Fr3OI (P63/mmc)

The starting structure is a guess, made by putting other elements into another crystal's structure, with its cell estimated from like compounds, by learned potentials and a fit to DFT's volumes.

How was it computed?
Structure relaxed by r2SCAN in our DFT code. Also run on that structure: the hybrid HSE06 (VASP). Relaxed separately: PBEsol (our DFT code).

Computing times, on virtual CPUs of a shared Intel Xeon server
Method | k-points | One run
r2SCAN (our DFT code) | 4×4×4 | 2.4 min on 1 CPU
PBEsol (our DFT code) | 4×4×4 | 1.8 min on 1 CPU
r2SCAN+D3(BJ)-ATM (our DFT code) | 4×4×4 | 93 s on 1 CPU
HLE17 (VASP) | 4×4×4 | not given
HSE06 (VASP) | 2×2×2 | not given
HISS (our DFT code) | 2×2×2 | 85 s on 2 CPUs
One run is the wall time to compute the 10-atom cell from scratch, at fixed geometry with those k-points, plus any analysis of its bands, orbitals and charges, which differs between methods.

Spin-orbit coupling is left out of the properties listed below, though the crystal holds I. The formation energy's elemental references include the I2 molecule.

What does the calculation predict?
Property | r2SCAN | HSE06 | PBEsol
Band gap (eV) | 1.73 | 2.34 | 1.38
Formation energy (eV/atom) | −1.432 | n/a | −1.299
Volume per atom (Å³) | 43.74 | n/a | 41.19
Bulk modulus (GPa) | n/a | n/a | 11
Harmonic-mean electron mass (m_e) | 0.274 | n/a | 0.239
Mean electronic permittivity | 3.50 | n/a | 4.03

In r2SCAN the valence edge is mainly O p; the conduction edge is mainly Fr s.

What is known of its stability?
At 0 K, r2SCAN finds no imaginary vibration at the zone centre.

Where are the atoms?
The crystal is hexagonal (P63/mmc). Its primitive cell in fractional coordinates:
a, b, c = 8.315, 8.315, 7.304 Å; α, β, γ = 90°, 90°, 120°
O 0 0 0
O 0 0 0.5
I 0.3333 0.6667 0.25
I 0.6667 0.3333 0.75
Fr 0.8439 0.6878 0.25
Fr 0.1561 0.3122 0.75
Fr 0.1561 0.8439 0.75
Fr 0.8439 0.1561 0.25
Fr 0.3122 0.1561 0.25
Fr 0.6878 0.8439 0.75

Fr has 4 I at 4.16 to 4.46 and 2 O at 2.90 Å.